Relaxed structures from a DFT study of the gas-phase oxidative addition CoCp(CO) + SiH2Cl2 → CoH(SiHCl2)Cp(CO)

They can include metastable forms and fragments. Learned potentials proposed many of the starting structures.

A free molecule (6 C, 2 Cl, 1 Co, 7 H, 1 O and 1 Si atoms, singlet), relaxed in ωB97X-D3(BJ):
18
pbc="F F F"
Co 0.427 0.042 -0.327
C 0.018 0.671 1.603
H 0.43 0.226 2.507
C 0.597 1.748 0.847
H 1.533 2.255 1.084
C -0.24 2.023 -0.266
H -0.063 2.77 -1.038
C -1.323 1.092 -0.224
H -2.122 1.003 -0.957
C -1.179 0.278 0.947
H -1.857 -0.514 1.261
C 2.097 -0.46 -0.427
O 3.187 -0.79 -0.5
Cl -2.106 -2.156 -1.436
Si -0.171 -2.005 -0.716
H 0.658 -2.803 -1.643
Cl -0.163 -3.121 1.038
H 0.277 -0.259 -1.753

The reactants' complex (6 C, 2 Cl, 1 Co, 7 H, 1 O and 1 Si atoms, triplet), relaxed in ωB97X-D3(BJ):
18
pbc="F F F"
Co 0.937 0.132 -0.023
C 0.386 2.067 0.983
H 1.089 2.877 1.178
C -0.361 1.888 -0.209
H -0.365 2.555 -1.071
C -1.146 0.697 -0.062
H -1.902 0.344 -0.764
C -0.867 0.152 1.228
H -1.31 -0.751 1.652
C 0.088 0.987 1.866
H 0.505 0.838 2.863
C 2.755 0.229 0.053
O 3.872 0.411 0.201
Cl 0.885 -2.539 -0.478
Si -0.837 -2.356 -1.585
H -1.97 -2.175 -0.667
H -0.652 -1.262 -2.552
Cl -1.106 -4.096 -2.612
